Relaxed structures: TaMn

In TaMn, every Mn atom was replaced by Cr or Re. Each began in the structure of TaMn, and the atoms and the lattice relaxed within its symmetry.

TaMn (Pm-3m), relaxed in LDA (Quantum ESPRESSO):
{"group": "Pm-3m", "cell": {"a": 2.999}, "sites": [["Mn", "1b", 0.5, 0.5, 0.5], ["Ta", "1a", 0, 0, 0]]}

TaMn (Pm-3m), relaxed in vdW-DF3-opt2 (Quantum ESPRESSO):
{"group": "Pm-3m", "cell": {"a": 3.037}, "sites": [["Mn", "1b", 0.5, 0.5, 0.5], ["Ta", "1a", 0, 0, 0]]}

TaMn (Pm-3m), relaxed in MS2 (GPAW):
{"group": "Pm-3m", "cell": {"a": 3.04}, "sites": [["Mn", "1b", 0.5, 0.5, 0.5], ["Ta", "1a", 0, 0, 0]]}

TaCr (Pm-3m), relaxed in PBEsol (VASP):
{"group": "Pm-3m", "cell": {"a": 3.062}, "sites": [["Cr", "1b", 0.5, 0.5, 0.5], ["Ta", "1a", 0, 0, 0]]}

TaCr (Pm-3m), relaxed in LDA (Quantum ESPRESSO):
{"group": "Pm-3m", "cell": {"a": 3.036}, "sites": [["Cr", "1b", 0.5, 0.5, 0.5], ["Ta", "1a", 0, 0, 0]]}

TaCr (Pm-3m), relaxed in vdW-DF3-opt2 (Quantum ESPRESSO):
{"group": "Pm-3m", "cell": {"a": 3.073}, "sites": [["Cr", "1b", 0.5, 0.5, 0.5], ["Ta", "1a", 0, 0, 0]]}

TaCr (Pm-3m), relaxed in MS2 (GPAW):
{"group": "Pm-3m", "cell": {"a": 3.072}, "sites": [["Cr", "1b", 0.5, 0.5, 0.5], ["Ta", "1a", 0, 0, 0]]}

TaRe (Pm-3m), relaxed in r2SCAN (VASP):
{"group": "Pm-3m", "cell": {"a": 3.19}, "sites": [["Re", "1b", 0.5, 0.5, 0.5], ["Ta", "1a", 0, 0, 0]]}

TaRe (Pm-3m), relaxed in PBEsol (VASP):
{"group": "Pm-3m", "cell": {"a": 3.172}, "sites": [["Re", "1b", 0.5, 0.5, 0.5], ["Ta", "1a", 0, 0, 0]]}

TaRe (Pm-3m), relaxed in LDA (Quantum ESPRESSO):
{"group": "Pm-3m", "cell": {"a": 3.151}, "sites": [["Re", "1b", 0.5, 0.5, 0.5], ["Ta", "1a", 0, 0, 0]]}

TaRe (Pm-3m), relaxed in vdW-DF3-opt2 (Quantum ESPRESSO):
{"group": "Pm-3m", "cell": {"a": 3.182}, "sites": [["Re", "1b", 0.5, 0.5, 0.5], ["Ta", "1a", 0, 0, 0]]}

TaRe (Pm-3m), relaxed in MS2 (GPAW):
{"group": "Pm-3m", "cell": {"a": 3.168}, "sites": [["Re", "1b", 0.5, 0.5, 0.5], ["Ta", "1a", 0, 0, 0]]}

TaRe (Pm-3m), held on the lattice of TaMn, relaxed in r2SCAN (VASP):
{"group": "Pm-3m", "cell": {"a": 3.048}, "sites": [["Re", "1b", 0.5, 0.5, 0.5], ["Ta", "1a", 0, 0, 0]]}

TaRe (Pm-3m), held on the lattice of TaMn, relaxed in PBEsol (VASP):
{"group": "Pm-3m", "cell": {"a": 3.026}, "sites": [["Re", "1b", 0.5, 0.5, 0.5], ["Ta", "1a", 0, 0, 0]]}

TaRe (Pm-3m), held on the lattice of TaMn, relaxed in LDA (Quantum ESPRESSO):
{"group": "Pm-3m", "cell": {"a": 2.999}, "sites": [["Re", "1b", 0.5, 0.5, 0.5], ["Ta", "1a", 0, 0, 0]]}

TaRe (Pm-3m), held on the lattice of TaMn, relaxed in vdW-DF3-opt2 (Quantum ESPRESSO):
{"group": "Pm-3m", "cell": {"a": 3.037}, "sites": [["Re", "1b", 0.5, 0.5, 0.5], ["Ta", "1a", 0, 0, 0]]}

TaRe (Pm-3m), held on the lattice of TaMn, relaxed in MS2 (GPAW):
{"group": "Pm-3m", "cell": {"a": 3.04}, "sites": [["Re", "1b", 0.5, 0.5, 0.5], ["Ta", "1a", 0, 0, 0]]}
